Relaxed surfaces of Ti6O11 (P-1)

Miller indices refer to the conventional cell with roughly a = 5.6 Å, b = 7.1 Å, c = 9.7 Å, alpha = 89.8°, beta = 79.8°, gamma = 71.5°. A slab's termination, or an adsorbate's site, needn't be the most stable one. Unless it was free, the lattice is the bulk crystal's, which may come from another functional.

A (103) slab (66 O and 36 Ti atoms, net moment 3.8 μB), relaxed in r2SCAN:
102
Lattice="7.1208 0 0 1.8394 16.8764 0 0 0 23.6713" pbc="T T F"
O 4.253 16.188 7.444
O 3.621 2.04 7.527
O 4.717 4.758 7.763
O 4.002 11.826 7.762
O 5.781 7.505 8.016
O 6.519 10.297 8.076
O 7.812 12.846 8.131
Ti 5.821 12.027 8.35
O 5.513 13.981 8.278
Ti 3.058 0.647 8.527
O 1.918 15.531 8.482
O 6.754 16.597 8.466
Ti 2.385 12.028 8.61
O 6.074 2.393 8.669
Ti 4.278 3.237 8.713
Ti 7.278 14.726 8.719
Ti 3.832 14.946 8.673
O 1.237 1.406 8.769
O 7.219 5.106 8.778
Ti 6.607 0.517 8.934
Ti 5.447 5.907 8.913
O 2.424 4.044 9.022
Ti 6.482 8.777 9.053
Ti 0.649 3.243 9.213
O 1.131 7.772 9.188
Ti 1.784 5.801 9.413
O 3.597 6.767 9.492
Ti 2.841 8.656 9.516
O 2.135 10.462 9.46
O 3.018 13.34 9.707
O 4.731 9.24 9.951
O 4.372 16.029 9.98
O 3.748 1.79 10.113
O 5.826 11.939 10.17
O 4.963 4.464 10.314
O 7.2 14.611 10.518
O 6.089 7.126 10.644
O 6.496 0.454 10.757
O 0.472 3.127 11.028
O 7.151 9.535 11.066
O 1.417 5.925 11.231
Ti 4.29 7.679 11.236
O 2.409 8.539 11.409
Ti 5.341 10.512 11.451
O 8.291 12.299 11.496
Ti 7.699 7.678 11.558
O 3.572 11.192 11.625
Ti 1.768 10.496 11.737
Ti 2.963 13.109 11.71
Ti 6.524 13.101 11.668
O 4.784 13.931 11.801
Ti 3.692 1.622 11.945
O 2.47 15.037 11.881
O 1.855 0.833 12.039
Ti 4.267 15.767 11.961
Ti 7.834 15.843 12.005
Ti 4.793 4.312 12.098
O 6.036 16.629 12.141
Ti 7.253 1.528 12.228
O 2.951 3.493 12.286
O 3.971 6.131 12.437
Ti 1.086 4.371 12.45
O 5.398 2.477 12.642
O 4.916 8.921 12.638
O 6.026 11.616 12.927
O 6.445 4.901 13.061
O 7.168 14.326 13.163
O 7.542 7.582 13.328
O 6.69 0.116 13.507
O 1.658 10.27 13.561
O 0.684 2.781 13.742
O 2.87 12.891 13.693
O 4.226 15.585 13.969
O 3.274 1.584 14.223
Ti 2.544 3.393 14.207
O 1.807 5.298 14.2
Ti 3.612 6.239 14.235
O 4.266 4.269 14.482
Ti 4.745 8.801 14.459
Ti 6.041 3.262 14.616
O 2.966 7.998 14.63
Ti 5.92 11.514 14.747
Ti 7.056 6.121 14.765
O 5.294 6.938 14.89
Ti 1.13 8.806 14.948
O 4.165 10.647 14.912
O 6.448 9.658 14.994
Ti 3.416 13.974 14.997
Ti 7.088 14.211 14.958
Ti 3.018 0.022 15.065
Ti 2.343 11.399 15.152
O 7.604 12.342 15.207
O 5.329 13.395 15.186
Ti 6.705 0.025 15.325
O 1.731 14.939 15.393
O 6.555 16.073 15.547
O 6.001 1.747 15.604
O 6.737 4.536 15.671
O 1.399 0.226 15.913
O 7.793 7.295 15.893
O 1.776 10.001 16.142
O 2.99 12.74 16.23

A (103) slab with OH added as an adsorbate (1 H, 67 O and 36 Ti atoms, net moment 2.8 μB), relaxed in r2SCAN with the first 51 atoms held:
104
Lattice="7.1208 0 0 1.8394 16.8764 0 0 0 23.6713" pbc="T T F"
O 4.253 16.188 6.194
O 3.621 2.04 6.277
O 4.717 4.758 6.513
O 4.002 11.826 6.512
O 5.781 7.505 6.766
O 6.519 10.297 6.826
O 7.812 12.846 6.881
O 5.513 13.981 7.028
Ti 5.821 12.027 7.1
O 1.918 15.531 7.232
O 6.754 16.597 7.216
Ti 3.058 0.647 7.277
O 6.074 2.393 7.419
Ti 2.385 12.028 7.36
Ti 3.832 14.946 7.423
O 1.237 1.406 7.519
Ti 4.278 3.237 7.463
O 7.219 5.106 7.528
Ti 7.278 14.726 7.469
Ti 6.607 0.517 7.684
Ti 5.447 5.907 7.663
O 2.424 4.044 7.772
Ti 6.482 8.777 7.803
O 1.131 7.772 7.938
Ti 0.649 3.243 7.963
Ti 1.784 5.801 8.163
O 3.597 6.767 8.242
O 2.135 10.462 8.21
Ti 2.841 8.656 8.266
O 3.018 13.34 8.457
O 4.731 9.24 8.701
O 4.372 16.029 8.73
O 3.748 1.79 8.863
O 5.826 11.939 8.92
O 4.963 4.464 9.064
O 7.2 14.611 9.268
O 6.089 7.126 9.394
O 6.496 0.454 9.507
O 0.472 3.127 9.778
O 7.151 9.535 9.816
O 1.417 5.925 9.981
Ti 4.29 7.679 9.986
O 2.409 8.539 10.159
Ti 5.341 10.512 10.201
O 8.291 12.299 10.246
Ti 7.699 7.678 10.308
O 3.572 11.192 10.375
Ti 6.524 13.101 10.418
Ti 1.768 10.496 10.487
Ti 2.963 13.109 10.46
O 2.47 15.037 10.631
O 4.783 13.929 10.549
Ti 3.674 1.66 10.707
Ti 4.281 15.773 10.709
O 1.854 0.822 10.788
Ti 7.834 15.852 10.753
Ti 4.757 4.293 10.86
O 6.033 16.642 10.896
Ti 7.268 1.536 10.981
O 2.925 3.496 11.065
Ti 1.111 4.369 11.18
O 3.977 6.134 11.186
O 5.412 2.472 11.383
O 4.916 8.919 11.393
O 6.029 11.614 11.679
O 6.472 4.881 11.793
O 7.166 14.329 11.91
O 7.547 7.58 12.077
O 6.696 0.115 12.254
O 1.662 10.261 12.312
O 2.878 12.887 12.444
O 0.731 2.786 12.49
O 4.246 15.583 12.718
O 1.831 5.282 12.888
O 3.303 1.603 12.959
Ti 3.61 6.199 12.98
O 4.297 4.237 13.185
Ti 4.752 8.8 13.211
Ti 6.061 3.246 13.336
Ti 2.54 3.36 13.274
O 2.985 7.977 13.381
Ti 7.052 6.115 13.497
Ti 5.921 11.498 13.497
O 5.302 6.926 13.618
Ti 1.15 8.789 13.693
O 6.453 9.64 13.748
O 4.168 10.633 13.661
Ti 3.422 13.97 13.747
Ti 7.086 14.207 13.704
Ti 3.027 0.028 13.806
Ti 2.335 11.398 13.901
O 7.61 12.337 13.949
O 5.335 13.384 13.935
Ti 6.716 0.017 14.071
O 1.727 14.924 14.132
O 6.03 1.74 14.34
O 6.557 16.069 14.289
O 6.74 4.533 14.411
O 1.408 0.183 14.649
O 7.811 7.269 14.629
O 1.783 9.991 14.888
O 2.144 3.347 15.02
O 2.995 12.734 14.977
H 1.295 3.673 15.358

A (103) slab with H2O added as an adsorbate (2 H, 67 O and 36 Ti atoms), relaxed in r2SCAN+U with the first 32 atoms held:
105
Lattice="7.1359 0 0 1.8422 17.0057 0 0 0 23.6814" pbc="T T F"
O 4.255 16.32 6.2
O 3.612 2.036 6.344
O 3.815 11.971 6.373
O 4.721 4.738 6.54
O 5.761 7.496 6.763
O 6.507 10.28 6.785
O 7.857 12.997 6.868
Ti 5.744 12.045 6.974
O 5.498 14.08 7.013
O 1.886 15.646 7.248
Ti 3.114 0.586 7.309
O 6.764 16.694 7.261
Ti 2.349 12.128 7.363
Ti 3.822 15.038 7.413
O 1.223 1.405 7.529
O 6.085 2.384 7.457
Ti 4.26 3.248 7.53
Ti 7.255 14.747 7.461
O 7.247 5.083 7.563
Ti 6.628 0.469 7.722
Ti 5.486 5.898 7.675
O 2.376 4.084 7.819
Ti 6.456 8.805 7.787
Ti 0.636 3.174 7.95
O 1.107 7.744 7.89
Ti 2.832 8.744 8.08
Ti 1.812 5.881 8.165
O 3.529 6.787 8.184
O 2.113 10.505 8.171
O 3.047 13.417 8.471
O 4.74 9.294 8.693
O 4.364 16.116 8.699
O 3.771 1.793 8.91
O 5.833 11.913 8.94
O 4.924 4.494 9.07
O 7.203 14.642 9.232
O 6.035 7.117 9.367
O 6.593 0.389 9.5
O 0.481 3.096 9.735
O 7.159 9.597 9.759
O 1.454 5.896 9.912
Ti 4.334 7.652 10.067
O 2.479 8.595 10.056
Ti 5.297 10.58 10.134
Ti 7.745 7.731 10.326
O 8.378 12.287 10.278
O 3.538 11.225 10.369
Ti 6.543 13.116 10.419
Ti 1.73 10.44 10.455
Ti 2.995 13.211 10.461
O 4.762 13.918 10.573
Ti 3.705 1.561 10.75
O 2.469 14.979 10.653
Ti 4.293 15.882 10.75
O 1.971 0.785 10.812
Ti 7.841 15.871 10.77
Ti 4.781 4.33 10.913
O 6.121 16.768 10.911
Ti 7.272 1.548 11.012
O 2.922 3.41 11.144
Ti 1.109 4.372 11.181
O 3.979 6.155 11.355
O 4.964 8.973 11.415
O 5.397 2.452 11.471
O 6.032 11.571 11.626
O 6.523 4.909 11.854
O 7.168 14.354 11.951
O 7.577 7.551 12.142
O 6.812 0.055 12.289
O 1.637 10.237 12.274
O 2.932 12.881 12.453
O 0.727 2.758 12.57
O 4.285 15.623 12.811
O 1.851 5.258 12.952
O 3.343 1.453 13.053
Ti 2.606 3.269 13.135
Ti 3.543 6.17 13.137
Ti 4.787 8.887 13.215
O 4.296 4.218 13.276
O 3.028 7.978 13.317
Ti 6.102 3.19 13.398
Ti 7.007 6.105 13.51
Ti 5.936 11.52 13.481
O 5.304 6.947 13.677
Ti 1.127 8.768 13.677
O 4.14 10.581 13.672
Ti 7.142 14.232 13.729
O 6.477 9.559 13.791
Ti 3.491 13.974 13.754
Ti 2.302 11.431 13.897
O 7.695 12.393 13.95
Ti 4.918 16.911 13.901
O 5.382 13.467 14.003
O 1.791 14.972 14.132
Ti 8.636 16.941 14.079
O 6.652 16.117 14.345
O 6.074 1.684 14.383
O 6.745 4.527 14.442
O 1.435 0.158 14.738
O 7.903 7.224 14.67
O 1.785 9.981 14.861
O 3.027 12.723 14.978
O 3.017 5.92 15.278
H 2.16 6.42 15.324
H 3.619 6.315 15.916

A (103) slab with H2O added as an adsorbate (2 H, 67 O and 36 Ti atoms), relaxed in r2SCAN+U with the first 32 atoms held:
105
Lattice="7.1359 0 0 1.8422 17.0057 0 0 0 23.6814" pbc="T T F"
O 4.255 16.32 6.2
O 3.612 2.036 6.344
O 3.815 11.971 6.373
O 4.721 4.738 6.54
O 5.761 7.496 6.763
O 6.507 10.28 6.785
O 7.857 12.997 6.868
Ti 5.744 12.045 6.974
O 5.498 14.08 7.013
O 1.886 15.646 7.248
Ti 3.114 0.586 7.309
O 6.764 16.694 7.261
Ti 2.349 12.128 7.363
Ti 3.822 15.038 7.413
O 1.223 1.405 7.529
O 6.085 2.384 7.457
Ti 4.26 3.248 7.53
Ti 7.255 14.747 7.461
O 7.247 5.083 7.563
Ti 6.628 0.469 7.722
Ti 5.486 5.898 7.675
O 2.376 4.084 7.819
Ti 6.456 8.805 7.787
Ti 0.636 3.174 7.95
O 1.107 7.744 7.89
Ti 2.832 8.744 8.08
Ti 1.812 5.881 8.165
O 3.529 6.787 8.184
O 2.113 10.505 8.171
O 3.047 13.417 8.471
O 4.74 9.294 8.693
O 4.364 16.116 8.699
O 3.768 1.795 8.913
O 5.834 11.911 8.942
O 4.933 4.49 9.063
O 7.202 14.637 9.232
O 6.034 7.113 9.366
O 6.592 0.391 9.5
O 0.485 3.103 9.735
O 7.156 9.593 9.77
O 1.45 5.89 9.91
Ti 4.339 7.671 10.047
O 2.477 8.594 10.055
Ti 5.302 10.581 10.143
Ti 7.744 7.722 10.333
O 8.378 12.285 10.282
O 3.539 11.224 10.37
Ti 6.542 13.113 10.421
Ti 1.734 10.439 10.462
Ti 2.992 13.214 10.463
O 4.763 13.919 10.577
O 2.468 14.981 10.655
O 1.963 0.783 10.814
Ti 3.685 1.575 10.762
Ti 4.295 15.88 10.752
Ti 7.831 15.873 10.766
Ti 4.788 4.3 10.893
O 6.117 16.77 10.908
Ti 7.275 1.552 11.003
O 2.932 3.414 11.158
Ti 1.133 4.359 11.196
O 3.95 6.139 11.299
O 4.947 8.962 11.429
O 5.4 2.448 11.471
O 6.033 11.57 11.633
O 6.524 4.884 11.863
O 7.175 14.352 11.954
O 7.601 7.521 12.152
O 6.808 0.052 12.285
O 1.648 10.229 12.274
O 0.729 2.751 12.544
O 2.938 12.881 12.451
O 4.28 15.635 12.827
O 3.385 1.439 13.038
O 1.865 5.259 13.028
Ti 3.572 6.153 13.046
Ti 2.58 3.251 13.246
Ti 4.787 8.871 13.235
O 4.288 4.227 13.303
Ti 6.088 3.19 13.375
O 3.03 7.93 13.37
Ti 7.037 6.098 13.536
Ti 5.939 11.512 13.488
O 5.292 6.902 13.643
Ti 1.133 8.74 13.703
O 4.141 10.569 13.672
Ti 7.157 14.219 13.729
O 6.474 9.55 13.779
Ti 3.501 13.964 13.757
Ti 2.308 11.416 13.896
O 7.703 12.389 13.947
Ti 4.94 16.92 13.898
O 5.395 13.472 14.003
O 1.81 14.978 14.141
Ti 8.626 16.933 14.065
O 6.676 16.127 14.336
O 6.104 1.691 14.38
O 6.773 4.482 14.464
O 7.831 7.248 14.677
O 1.445 0.236 14.755
O 1.781 9.983 14.863
O 3.037 12.715 14.975
H 1.547 1.965 15.246
O 1.817 2.917 15.183
H 1.006 3.459 15.279

A (103) slab with H2O added as an adsorbate (2 H, 67 O and 36 Ti atoms), relaxed in r2SCAN+U with the first 32 atoms held:
105
Lattice="7.1359 0 0 1.8422 17.0057 0 0 0 23.6814" pbc="T T F"
O 4.255 16.32 6.2
O 3.612 2.036 6.344
O 3.815 11.971 6.373
O 4.721 4.738 6.54
O 5.761 7.496 6.763
O 6.507 10.28 6.785
O 7.857 12.997 6.868
Ti 5.744 12.045 6.974
O 5.498 14.08 7.013
O 1.886 15.646 7.248
Ti 3.114 0.586 7.309
O 6.764 16.694 7.261
Ti 2.349 12.128 7.363
Ti 3.822 15.038 7.413
O 1.223 1.405 7.529
O 6.085 2.384 7.457
Ti 4.26 3.248 7.53
Ti 7.255 14.747 7.461
O 7.247 5.083 7.563
Ti 6.628 0.469 7.722
Ti 5.486 5.898 7.675
O 2.376 4.084 7.819
Ti 6.456 8.805 7.787
Ti 0.636 3.174 7.95
O 1.107 7.744 7.89
Ti 2.832 8.744 8.08
Ti 1.812 5.881 8.165
O 3.529 6.787 8.184
O 2.113 10.505 8.171
O 3.047 13.417 8.471
O 4.74 9.294 8.693
O 4.364 16.116 8.699
O 3.761 1.794 8.912
O 5.833 11.912 8.944
O 4.928 4.491 9.068
O 7.194 14.631 9.23
O 6.037 7.119 9.362
O 6.584 0.388 9.501
O 0.49 3.099 9.728
O 7.159 9.595 9.769
O 1.451 5.889 9.909
Ti 4.338 7.665 10.043
O 2.48 8.596 10.053
Ti 5.299 10.578 10.142
Ti 7.751 7.723 10.324
O 8.379 12.288 10.285
O 3.542 11.229 10.369
Ti 6.536 13.11 10.424
Ti 1.737 10.441 10.461
Ti 2.991 13.22 10.465
O 4.763 13.93 10.591
O 2.461 14.983 10.653
O 1.952 0.786 10.821
Ti 3.675 1.597 10.761
Ti 4.278 15.896 10.756
Ti 7.808 15.868 10.757
Ti 4.779 4.293 10.908
O 6.106 16.773 10.93
Ti 7.262 1.562 11.005
O 2.927 3.416 11.186
Ti 1.134 4.343 11.191
O 3.951 6.143 11.292
O 4.954 8.955 11.425
O 5.398 2.442 11.451
O 6.032 11.562 11.635
O 6.532 4.891 11.85
O 7.197 14.332 11.957
O 7.623 7.529 12.143
O 6.768 0.044 12.279
O 1.674 10.232 12.276
O 0.704 2.741 12.529
O 2.944 12.891 12.457
O 4.258 15.676 12.858
O 3.397 1.458 13.039
O 1.877 5.252 13.004
Ti 3.592 6.124 13.044
Ti 4.803 8.843 13.227
O 4.348 4.245 13.25
Ti 6.111 3.22 13.38
Ti 2.566 3.282 13.36
O 3.055 7.924 13.376
Ti 7.055 6.101 13.519
Ti 5.96 11.534 13.49
O 5.315 6.913 13.631
Ti 1.146 8.736 13.696
O 4.173 10.564 13.664
Ti 7.199 14.157 13.728
O 6.491 9.557 13.758
Ti 3.498 13.965 13.775
Ti 2.366 11.383 13.891
Ti 5 16.942 13.87
O 7.734 12.362 13.964
O 5.415 13.496 14.007
Ti 8.497 16.938 14.038
O 1.833 14.992 14.169
O 6.693 16.135 14.31
O 6.106 1.678 14.388
O 6.78 4.506 14.454
O 7.85 7.248 14.667
O 1.457 0.296 14.826
O 1.81 9.975 14.863
O 3.066 12.705 14.98
H 1.515 1.25 15.119
O 2.015 2.899 15.121
H 1.278 3.431 15.454

A (103) slab with NH3 added as an adsorbate (3 H, 1 N, 66 O and 36 Ti atoms), relaxed in r2SCAN+U with the first 32 atoms held:
106
Lattice="7.1359 0 0 1.8422 17.0057 0 0 0 23.6814" pbc="T T F"
O 4.255 16.32 6.2
O 3.612 2.036 6.344
O 3.815 11.971 6.373
O 4.721 4.738 6.54
O 5.761 7.496 6.763
O 6.507 10.28 6.785
O 7.857 12.997 6.868
Ti 5.744 12.045 6.974
O 5.498 14.08 7.013
O 1.886 15.646 7.248
Ti 3.114 0.586 7.309
O 6.764 16.694 7.261
Ti 2.349 12.128 7.363
Ti 3.822 15.038 7.413
O 1.223 1.405 7.529
O 6.085 2.384 7.457
Ti 4.26 3.248 7.53
Ti 7.255 14.747 7.461
O 7.247 5.083 7.563
Ti 6.628 0.469 7.722
Ti 5.486 5.898 7.675
O 2.376 4.084 7.819
Ti 6.456 8.805 7.787
Ti 0.636 3.174 7.95
O 1.107 7.744 7.89
Ti 2.832 8.744 8.08
Ti 1.812 5.881 8.165
O 3.529 6.787 8.184
O 2.113 10.505 8.171
O 3.047 13.417 8.471
O 4.74 9.294 8.693
O 4.364 16.116 8.699
O 3.771 1.797 8.913
O 5.845 11.917 8.946
O 4.933 4.485 9.061
O 7.196 14.626 9.231
O 6.038 7.104 9.36
O 6.591 0.398 9.5
O 0.483 3.102 9.74
O 7.16 9.597 9.77
O 1.45 5.886 9.911
Ti 4.337 7.671 10.027
O 2.472 8.594 10.057
Ti 5.322 10.604 10.186
Ti 7.743 7.725 10.33
O 8.375 12.288 10.287
O 3.534 11.234 10.371
Ti 6.528 13.089 10.437
Ti 1.735 10.444 10.452
Ti 2.995 13.206 10.457
O 4.76 13.922 10.572
O 2.468 14.985 10.644
Ti 4.292 15.878 10.743
O 1.968 0.792 10.809
Ti 3.701 1.555 10.754
Ti 7.845 15.868 10.755
Ti 4.804 4.306 10.887
O 6.12 16.772 10.905
Ti 7.27 1.55 11.015
O 2.935 3.423 11.162
Ti 1.108 4.368 11.194
O 3.958 6.139 11.3
O 4.952 8.958 11.402
O 5.393 2.452 11.482
O 6.017 11.576 11.679
O 6.521 4.888 11.868
O 7.172 14.359 11.931
O 7.605 7.52 12.15
O 6.811 0.056 12.286
O 1.64 10.234 12.272
O 2.941 12.894 12.447
O 0.73 2.751 12.575
O 4.282 15.634 12.802
O 3.351 1.455 13.042
O 1.864 5.25 13.019
Ti 3.572 6.156 13.043
Ti 2.607 3.259 13.144
Ti 4.777 8.866 13.199
O 4.277 4.245 13.346
Ti 6.109 3.199 13.413
O 3.022 7.929 13.366
Ti 7.033 6.105 13.545
O 5.287 6.906 13.643
O 4.107 10.54 13.633
Ti 5.933 11.521 13.636
Ti 1.121 8.744 13.688
Ti 7.157 14.245 13.706
O 6.459 9.513 13.759
Ti 3.497 13.981 13.752
Ti 2.299 11.417 13.865
O 7.728 12.429 13.936
Ti 4.928 16.911 13.893
O 5.395 13.542 14.01
O 1.812 14.979 14.139
Ti 8.643 16.951 14.075
O 6.675 16.137 14.336
O 6.085 1.687 14.392
O 6.756 4.511 14.465
O 1.453 0.167 14.739
O 7.834 7.259 14.683
O 1.747 10.009 14.86
O 3.069 12.699 14.975
N 5.659 11.417 15.865
H 4.746 11.839 16.026
H 5.657 10.473 16.232
H 6.358 11.943 16.374

A (103) slab with NH3 added as an adsorbate (3 H, 1 N, 66 O and 36 Ti atoms), relaxed in r2SCAN+U with the first 32 atoms held:
106
Lattice="7.1359 0 0 1.8422 17.0057 0 0 0 23.6814" pbc="T T F"
O 4.255 16.32 6.2
O 3.612 2.036 6.344
O 3.815 11.971 6.373
O 4.721 4.738 6.54
O 5.761 7.496 6.763
O 6.507 10.28 6.785
O 7.857 12.997 6.868
Ti 5.744 12.045 6.974
O 5.498 14.08 7.013
O 1.886 15.646 7.248
Ti 3.114 0.586 7.309
O 6.764 16.694 7.261
Ti 2.349 12.128 7.363
Ti 3.822 15.038 7.413
O 1.223 1.405 7.529
O 6.085 2.384 7.457
Ti 4.26 3.248 7.53
Ti 7.255 14.747 7.461
O 7.247 5.083 7.563
Ti 6.628 0.469 7.722
Ti 5.486 5.898 7.675
O 2.376 4.084 7.819
Ti 6.456 8.805 7.787
Ti 0.636 3.174 7.95
O 1.107 7.744 7.89
Ti 2.832 8.744 8.08
Ti 1.812 5.881 8.165
O 3.529 6.787 8.184
O 2.113 10.505 8.171
O 3.047 13.417 8.471
O 4.74 9.294 8.693
O 4.364 16.116 8.699
O 3.768 1.798 8.912
O 5.832 11.912 8.936
O 4.933 4.485 9.06
O 7.202 14.631 9.229
O 6.033 7.107 9.366
O 6.592 0.395 9.496
O 0.48 3.104 9.741
O 7.156 9.592 9.769
O 1.451 5.886 9.912
Ti 4.341 7.676 10.05
O 2.477 8.592 10.056
Ti 5.306 10.579 10.145
Ti 7.742 7.722 10.339
O 8.379 12.284 10.277
O 3.54 11.225 10.367
Ti 6.538 13.104 10.412
Ti 1.736 10.438 10.466
Ti 2.994 13.207 10.46
O 4.761 13.92 10.584
Ti 3.696 1.553 10.747
O 2.471 14.98 10.674
O 1.968 0.792 10.829
Ti 4.298 15.877 10.8
Ti 7.84 15.866 10.753
Ti 4.8 4.307 10.888
O 6.118 16.775 10.906
Ti 7.268 1.555 11.012
O 2.93 3.422 11.163
Ti 1.099 4.373 11.198
O 3.962 6.141 11.306
O 4.949 8.969 11.426
O 5.379 2.451 11.486
O 6.042 11.57 11.628
O 6.514 4.89 11.867
O 7.161 14.35 11.922
O 7.602 7.522 12.156
O 6.786 0.07 12.251
O 1.652 10.224 12.273
O 2.943 12.866 12.44
O 0.716 2.754 12.582
O 4.305 15.64 12.901
O 1.868 5.256 13.016
O 3.31 1.454 13.103
Ti 2.595 3.276 13.137
Ti 3.582 6.168 13.052
Ti 4.797 8.888 13.238
Ti 6.102 3.196 13.414
O 4.273 4.249 13.357
O 3.032 7.937 13.372
Ti 5.942 11.48 13.485
Ti 7.037 6.112 13.553
O 5.293 6.913 13.656
Ti 1.156 8.749 13.71
O 4.146 10.58 13.689
Ti 3.518 13.979 13.72
Ti 7.145 14.223 13.699
O 6.486 9.549 13.797
Ti 2.304 11.443 13.908
O 7.697 12.373 13.93
O 5.399 13.428 13.984
Ti 8.579 16.908 14.037
Ti 4.886 16.979 14.043
O 1.801 14.953 14.08
O 6.693 16.07 14.311
O 6.006 1.686 14.399
O 6.757 4.505 14.468
O 1.309 0.186 14.733
O 7.846 7.253 14.687
O 1.791 9.989 14.871
O 3.032 12.74 14.97
H 4.555 1.348 15.778
N 3.708 0.824 16.016
H 3.034 1.425 16.479
H 3.969 0.093 16.668

A (103) slab with NH3 added as an adsorbate (3 H, 1 N, 66 O and 36 Ti atoms), relaxed in r2SCAN+U with the first 32 atoms held:
106
Lattice="7.1359 0 0 1.8422 17.0057 0 0 0 23.6814" pbc="T T F"
O 4.255 16.32 6.2
O 3.612 2.036 6.344
O 3.815 11.971 6.373
O 4.721 4.738 6.54
O 5.761 7.496 6.763
O 6.507 10.28 6.785
O 7.857 12.997 6.868
Ti 5.744 12.045 6.974
O 5.498 14.08 7.013
O 1.886 15.646 7.248
Ti 3.114 0.586 7.309
O 6.764 16.694 7.261
Ti 2.349 12.128 7.363
Ti 3.822 15.038 7.413
O 1.223 1.405 7.529
O 6.085 2.384 7.457
Ti 4.26 3.248 7.53
Ti 7.255 14.747 7.461
O 7.247 5.083 7.563
Ti 6.628 0.469 7.722
Ti 5.486 5.898 7.675
O 2.376 4.084 7.819
Ti 6.456 8.805 7.787
Ti 0.636 3.174 7.95
O 1.107 7.744 7.89
Ti 2.832 8.744 8.08
Ti 1.812 5.881 8.165
O 3.529 6.787 8.184
O 2.113 10.505 8.171
O 3.047 13.417 8.471
O 4.74 9.294 8.693
O 4.364 16.116 8.699
O 3.77 1.794 8.913
O 5.833 11.912 8.941
O 4.936 4.488 9.062
O 7.202 14.64 9.232
O 6.034 7.113 9.364
O 6.593 0.395 9.501
O 0.485 3.102 9.738
O 7.155 9.593 9.768
O 1.45 5.888 9.91
Ti 4.339 7.673 10.045
O 2.476 8.595 10.055
Ti 5.299 10.583 10.141
Ti 7.745 7.723 10.329
O 8.376 12.287 10.28
O 3.538 11.225 10.369
Ti 6.541 13.115 10.419
Ti 1.731 10.44 10.461
Ti 2.991 13.215 10.462
O 4.761 13.918 10.571
O 2.467 14.983 10.651
Ti 4.295 15.88 10.746
O 1.964 0.786 10.811
Ti 3.687 1.577 10.763
Ti 7.832 15.877 10.767
Ti 4.796 4.3 10.893
O 6.117 16.773 10.911
Ti 7.276 1.556 11.012
O 2.939 3.417 11.153
Ti 1.141 4.355 11.2
O 3.952 6.139 11.291
O 4.945 8.967 11.425
O 5.402 2.451 11.484
O 6.03 11.573 11.629
O 6.532 4.884 11.861
O 7.169 14.354 11.951
O 7.599 7.529 12.147
O 6.811 0.056 12.289
O 1.646 10.232 12.273
O 2.935 12.882 12.451
O 0.735 2.751 12.573
O 4.28 15.621 12.809
O 3.363 1.443 13.035
O 1.867 5.262 13.027
Ti 3.572 6.158 13.037
Ti 2.595 3.259 13.245
Ti 4.783 8.878 13.23
O 4.289 4.248 13.312
Ti 6.105 3.194 13.39
O 3.027 7.937 13.366
Ti 7.029 6.107 13.527
Ti 5.933 11.515 13.484
O 5.289 6.916 13.638
Ti 1.131 8.744 13.7
O 4.136 10.576 13.672
Ti 7.148 14.222 13.726
O 6.471 9.555 13.778
Ti 3.493 13.967 13.757
Ti 2.301 11.42 13.896
O 7.696 12.391 13.946
Ti 4.931 16.909 13.884
O 5.386 13.472 14.007
O 1.795 14.971 14.136
Ti 8.632 16.934 14.071
O 6.666 16.126 14.339
O 6.105 1.693 14.398
O 6.739 4.513 14.466
O 7.831 7.251 14.675
O 1.446 0.17 14.753
O 1.777 9.986 14.864
O 3.029 12.718 14.977
H 1.619 2.087 15.447
N 1.959 3.048 15.353
H 1.161 3.671 15.494
H 2.637 3.215 16.087

A (103) slab (66 O and 36 Ti atoms), relaxed in r2SCAN+U with the first 32 atoms held:
102
Lattice="7.1359 0 0 1.8422 17.0057 0 0 0 23.6814" pbc="T T F"
O 4.255 16.32 6.2
O 3.612 2.036 6.344
O 3.815 11.971 6.373
O 4.721 4.738 6.54
O 5.761 7.496 6.763
O 6.507 10.28 6.785
O 7.857 12.997 6.868
Ti 5.744 12.045 6.974
O 5.498 14.08 7.013
O 1.886 15.646 7.248
Ti 3.114 0.586 7.309
O 6.764 16.694 7.261
Ti 2.349 12.128 7.363
Ti 3.822 15.038 7.413
O 1.223 1.405 7.529
O 6.085 2.384 7.457
Ti 4.26 3.248 7.53
Ti 7.255 14.747 7.461
O 7.247 5.083 7.563
Ti 6.628 0.469 7.722
Ti 5.486 5.898 7.675
O 2.376 4.084 7.819
Ti 6.456 8.805 7.787
Ti 0.636 3.174 7.95
O 1.107 7.744 7.89
Ti 2.832 8.744 8.08
Ti 1.812 5.881 8.165
O 3.529 6.787 8.184
O 2.113 10.505 8.171
O 3.047 13.417 8.471
O 4.74 9.294 8.693
O 4.364 16.116 8.699
O 3.771 1.797 8.912
O 5.834 11.911 8.94
O 4.933 4.487 9.061
O 7.202 14.64 9.232
O 6.033 7.11 9.366
O 6.592 0.393 9.5
O 0.484 3.1 9.739
O 7.154 9.593 9.768
O 1.451 5.887 9.911
Ti 4.339 7.673 10.05
O 2.476 8.593 10.055
Ti 5.303 10.582 10.143
Ti 7.743 7.723 10.335
O 8.377 12.286 10.279
O 3.538 11.226 10.369
Ti 6.542 13.114 10.419
Ti 1.732 10.439 10.461
Ti 2.993 13.208 10.463
O 4.761 13.918 10.571
O 2.468 14.981 10.651
Ti 4.292 15.877 10.749
O 1.968 0.788 10.811
Ti 3.7 1.555 10.754
Ti 7.843 15.87 10.769
Ti 4.802 4.304 10.891
O 6.12 16.77 10.907
Ti 7.271 1.549 11.017
O 2.934 3.42 11.165
Ti 1.107 4.37 11.196
O 3.958 6.139 11.303
O 4.945 8.967 11.426
O 5.392 2.449 11.48
O 6.032 11.573 11.63
O 6.521 4.889 11.862
O 7.166 14.357 11.948
O 7.6 7.525 12.15
O 6.811 0.056 12.286
O 1.644 10.232 12.27
O 2.932 12.883 12.448
O 0.73 2.752 12.576
O 4.287 15.623 12.809
O 3.348 1.451 13.048
O 1.867 5.254 13.016
Ti 3.574 6.164 13.049
Ti 2.607 3.26 13.147
Ti 4.784 8.882 13.234
O 4.278 4.245 13.341
Ti 6.107 3.193 13.415
O 3.026 7.937 13.366
Ti 7.032 6.105 13.548
Ti 5.93 11.511 13.487
O 5.29 6.915 13.645
Ti 1.131 8.745 13.702
O 4.133 10.576 13.673
Ti 7.141 14.229 13.727
O 6.471 9.555 13.781
Ti 3.49 13.969 13.757
Ti 2.293 11.424 13.896
O 7.691 12.393 13.942
Ti 4.922 16.907 13.899
O 5.382 13.465 14
O 1.79 14.971 14.129
Ti 8.638 16.938 14.079
O 6.652 16.115 14.342
O 6.075 1.678 14.386
O 6.757 4.507 14.461
O 1.437 0.161 14.733
O 7.835 7.256 14.681
O 1.776 9.989 14.863
O 3.024 12.72 14.975
